Relaxed structures: Pm-3m TmIn3(100) on Fm-3m CsF(100)

4 cells of TmIn3(100) on 5 of CsF(100), with [001] along [01-3]; the film is strained by +3.3% and +3.3% in the plane and −2.9% along its normal. The learned potential PET-MAD placed the film on the substrate, for up to three pairs of terminations. DFT then relaxed up to 6 Å on each side of the interface, with the rest of the substrate held and the rest of the film rigid, and the same atoms of each slab alone.

The interface (35 Cs, 35 F, 36 In and 12 Tm atoms), relaxed in r2SCAN+rVV10:
118
Lattice="4.2077 8.4155 0 -8.4155 4.2077 0 0 0 46.08" pbc="T T F"
Cs -0.002 0.002 6.564
Cs -4.21 4.209 6.564
Cs -0.002 4.209 6.564
Cs -4.21 8.417 6.564
Cs -0.002 8.417 6.564
F -2.109 2.104 6.675
F -6.317 6.312 6.675
F -2.109 6.312 6.675
F 2.099 6.312 6.675
F -2.109 10.52 6.675
F -0.001 0.008 9.508
F -4.209 4.216 9.508
F -0.001 4.216 9.508
F -4.209 8.424 9.508
F -0.001 8.424 9.508
Cs -2.097 2.112 9.578
Cs -6.305 6.32 9.578
Cs -2.097 6.32 9.578
Cs 2.111 6.32 9.578
Cs -2.097 10.527 9.578
Cs 0 0 12.566
F -2.104 2.104 12.566
Cs -4.208 4.208 12.566
Cs 0 4.208 12.566
F -6.312 6.312 12.566
F -2.104 6.312 12.566
F 2.104 6.312 12.566
Cs -4.208 8.415 12.566
Cs 0 8.415 12.566
F -2.104 10.519 12.566
F 0 0 15.542
Cs -2.104 2.104 15.542
F -4.208 4.208 15.542
F 0 4.208 15.542
Cs -6.312 6.312 15.542
Cs -2.104 6.312 15.542
Cs 2.104 6.312 15.542
F -4.208 8.415 15.542
F 0 8.415 15.542
Cs -2.104 10.519 15.542
Cs 0 0 18.517
F -2.104 2.104 18.517
Cs -4.208 4.208 18.517
Cs 0 4.208 18.517
F -6.312 6.312 18.517
F -2.104 6.312 18.517
F 2.104 6.312 18.517
Cs -4.208 8.415 18.517
Cs 0 8.415 18.517
F -2.104 10.519 18.517
Cs -2.135 2.131 21.405
F 0.088 8.291 21.443
Cs -6.362 6.341 21.453
Cs 2.19 6.33 21.48
Cs -2.123 6.372 21.511
F -4.275 8.357 21.496
Cs -2.082 10.444 21.512
F -8.367 4.223 21.579
F -4.257 4.303 21.57
F 0.022 4.315 21.6
F -2.047 2.13 24.127
F -1.814 9.62 24.144
Cs -4.492 3.528 24.699
Cs 0.298 0.697 24.789
Cs -0.723 4.518 24.832
Cs 0.581 8.257 24.778
Cs -4.262 8.485 24.894
F 1.414 3.145 26.026
F -3.12 5.63 26.023
F 3.095 7.05 26.017
In -2.083 2.116 28.029
Tm 1.235 3.161 28.128
Tm -3.112 5.415 28.119
Tm 3.195 7.249 28.115
In -6.246 4.16 28.167
In 0.036 6.354 28.196
In -4.087 8.458 28.427
Tm -1.034 9.476 28.446
In 0.032 1.062 30.26
In -4.09 3.219 30.339
In -1 4.19 30.266
In 2.118 5.283 30.388
In -5.211 6.274 30.386
In 1.175 8.432 30.35
In -3.11 10.609 30.446
In -2.006 7.323 30.459
In -2.021 2.124 32.584
Tm 1.096 3.158 32.574
In -6.253 4.239 32.609
Tm -3.084 5.254 32.616
In 0.072 6.306 32.609
Tm 3.213 7.397 32.614
In -4.162 8.425 32.596
Tm -0.962 9.494 32.582
In 0.066 1.066 34.808
In -4.142 3.17 34.808
In -0.986 4.222 34.808
In 2.17 5.274 34.808
In -5.194 6.326 34.808
In -2.038 7.378 34.808
In 1.118 8.43 34.808
In -3.09 10.534 34.808
Tm 1.118 3.168 37.017
Tm -3.09 5.272 37.017
Tm 3.222 7.376 37.017
Tm -0.986 9.48 37.017
In -2.037 2.117 37.129
In -6.245 4.221 37.129
In 0.067 6.325 37.129
In -4.141 8.428 37.129
In 0.069 1.063 39.403
In -4.139 3.167 39.403
In -0.987 4.22 39.407
In 2.173 5.271 39.403
In -5.195 6.324 39.407
In -2.035 7.375 39.403
In 1.117 8.428 39.407
In -3.091 10.532 39.407

The strained slab of Pm-3m TmIn3(100) alone (36 In and 12 Tm atoms), relaxed in r2SCAN+rVV10:
48
Lattice="4.2077 8.4155 0 -8.4155 4.2077 0 0 0 25.6" pbc="T T F"
In -2.039 2.115 7.236
In -6.247 4.219 7.236
In 0.065 6.323 7.236
In -4.143 8.427 7.236
Tm 1.117 3.167 7.425
Tm -3.091 5.271 7.425
Tm 3.22 7.375 7.425
Tm -0.987 9.479 7.425
In 0.065 1.063 9.484
In -4.143 3.167 9.484
In -0.987 4.219 9.484
In 2.168 5.271 9.484
In -5.195 6.323 9.484
In -2.039 7.375 9.484
In 1.117 8.427 9.484
In -3.091 10.531 9.484
In -2.039 2.114 11.72
Tm 1.117 3.166 11.715
In -6.247 4.218 11.72
Tm -3.091 5.27 11.715
In 0.065 6.322 11.72
Tm 3.221 7.374 11.715
In -4.143 8.426 11.72
Tm -0.987 9.478 11.715
In 0.065 1.062 13.92
In -4.143 3.166 13.92
In -0.987 4.218 13.92
In 2.169 5.27 13.92
In -5.195 6.322 13.92
In -2.039 7.374 13.92
In 1.117 8.426 13.92
In -3.091 10.53 13.92
Tm 1.117 3.164 16.13
Tm -3.091 5.268 16.13
Tm 3.221 7.372 16.13
Tm -0.987 9.476 16.13
In -2.038 2.113 16.241
In -6.245 4.217 16.241
In 0.066 6.321 16.241
In -4.142 8.425 16.241
In 0.068 1.059 18.516
In -4.139 3.163 18.516
In -0.988 4.216 18.519
In 2.172 5.267 18.516
In -5.196 6.32 18.519
In -2.036 7.371 18.516
In 1.116 8.424 18.519
In -3.092 10.528 18.519

The interface (35 Cs, 35 F, 36 In and 12 Tm atoms), relaxed in r2SCAN+rVV10:
118
Lattice="4.2077 8.4155 0 -8.4155 4.2077 0 0 0 46.08" pbc="T T F"
Cs -0.002 0.002 6.579
Cs -4.21 4.209 6.579
Cs -0.002 4.209 6.579
Cs -4.21 8.417 6.579
Cs -0.002 8.417 6.579
F -2.109 2.104 6.691
F -6.317 6.312 6.691
F -2.109 6.312 6.691
F 2.099 6.312 6.691
F -2.109 10.52 6.691
F -0.001 0.008 9.523
F -4.209 4.216 9.523
F -0.001 4.216 9.523
F -4.209 8.424 9.523
F -0.001 8.424 9.523
Cs -2.097 2.112 9.594
Cs -6.305 6.32 9.594
Cs -2.097 6.32 9.594
Cs 2.111 6.32 9.594
Cs -2.097 10.527 9.594
Cs 0 0 12.582
F -2.104 2.104 12.582
Cs -4.208 4.208 12.582
Cs 0 4.208 12.582
F -6.312 6.312 12.582
F -2.104 6.312 12.582
F 2.104 6.312 12.582
Cs -4.208 8.415 12.582
Cs 0 8.415 12.582
F -2.104 10.519 12.582
F 0 0 15.557
Cs -2.104 2.104 15.557
F -4.208 4.208 15.557
F 0 4.208 15.557
Cs -6.312 6.312 15.557
Cs -2.104 6.312 15.557
Cs 2.104 6.312 15.557
F -4.208 8.415 15.557
F 0 8.415 15.557
Cs -2.104 10.519 15.557
Cs 0 0 18.533
F -2.104 2.104 18.533
Cs -4.208 4.208 18.533
Cs 0 4.208 18.533
F -6.312 6.312 18.533
F -2.104 6.312 18.533
F 2.104 6.312 18.533
Cs -4.208 8.415 18.533
Cs 0 8.415 18.533
F -2.104 10.519 18.533
Cs -2.078 2.052 21.488
F -0.031 4.235 21.505
Cs -6.304 6.338 21.482
Cs -2.097 6.272 21.532
Cs 2.116 6.312 21.479
F -4.09 8.422 21.541
Cs -2.067 10.544 21.532
F -4.136 12.577 21.504
F -4.185 4.201 21.58
F -0.085 8.395 21.577
F 2.141 6.299 24.243
F -2.098 2.156 24.254
F -6.237 6.202 24.251
Cs 0.12 4.152 24.58
Cs -4.276 8.349 24.605
Cs 4.173 8.426 24.586
Cs -4.131 4.207 24.727
Cs 0.129 8.446 24.7
F -1.875 6.404 25.582
F -2.271 10.288 25.605
In -1.717 6.649 27.83
In -2.467 10.036 27.836
In -5.76 8.855 28.137
In -3.494 2.508 28.208
In -0.465 3.546 28.237
In -7.775 4.702 28.232
In -4.787 5.794 28.167
In 1.702 7.722 28.171
Tm -0.569 8.803 30.253
In -1.526 1.46 30.425
In -5.685 3.635 30.388
Tm -2.57 4.701 30.405
In 0.604 5.695 30.381
In -3.702 7.802 30.411
Tm -4.603 10.938 30.406
Tm -6.803 6.77 30.526
In -3.639 2.533 32.592
In -0.49 3.613 32.646
In -7.832 4.636 32.65
In -4.67 5.704 32.643
In -1.523 6.767 32.592
In 1.619 7.805 32.59
In -5.732 8.881 32.639
In -2.554 9.906 32.595
In -1.525 1.498 34.819
In -5.733 3.602 34.819
Tm -2.577 4.654 34.819
In 0.579 5.706 34.819
Tm -6.785 6.758 34.819
In -3.629 7.81 34.819
Tm -0.473 8.862 34.819
Tm -4.681 10.966 34.819
In -3.631 2.555 37.083
In -0.478 3.604 37.081
In -7.839 4.659 37.083
In -4.686 5.707 37.081
In -1.528 6.763 37.083
In 1.626 7.811 37.081
In -5.735 8.866 37.083
In -2.582 9.915 37.081
Tm -2.582 4.658 39.221
Tm -6.79 6.762 39.221
Tm -0.478 8.866 39.221
Tm -4.686 10.97 39.221
In -1.527 1.501 39.415
In -5.735 3.605 39.415
In 0.576 5.708 39.415
In -3.631 7.812 39.415

The strained slab of Pm-3m TmIn3(100) alone (36 In and 12 Tm atoms), relaxed in r2SCAN+rVV10:
48
Lattice="4.2077 8.4155 0 -8.4155 4.2077 0 0 0 25.6" pbc="T T F"
In -3.62 2.532 7.21
In -0.467 3.584 7.21
In -7.829 4.636 7.21
In -4.674 5.691 7.21
In -1.517 6.74 7.21
In 1.638 7.794 7.21
In -5.724 8.844 7.209
In -2.57 9.897 7.21
In -1.519 1.481 9.483
In -5.726 3.585 9.481
Tm -2.571 4.637 9.526
In 0.586 5.689 9.481
Tm -6.779 6.741 9.526
In -3.623 7.793 9.482
Tm -0.467 8.845 9.526
Tm -4.675 10.949 9.526
In -3.624 2.533 11.72
In -0.467 3.585 11.72
In -7.831 4.637 11.72
In -4.675 5.689 11.72
In -1.519 6.741 11.72
In 1.636 7.793 11.72
In -5.727 8.845 11.72
In -2.571 9.897 11.72
In -1.519 1.481 13.924
In -5.727 3.585 13.924
Tm -2.571 4.637 13.924
In 0.585 5.689 13.924
Tm -6.779 6.741 13.924
In -3.623 7.793 13.924
Tm -0.467 8.845 13.924
Tm -4.675 10.949 13.924
In -3.625 2.538 16.187
In -0.472 3.587 16.186
In -7.833 4.642 16.187
In -4.679 5.691 16.186
In -1.521 6.746 16.187
In 1.632 7.795 16.186
In -5.729 8.85 16.187
In -2.576 9.898 16.186
Tm -2.575 4.641 18.326
Tm -6.783 6.745 18.326
Tm -0.471 8.849 18.326
Tm -4.679 10.953 18.326
In -1.521 1.484 18.52
In -5.729 3.588 18.52
In 0.583 5.692 18.52
In -3.625 7.795 18.52
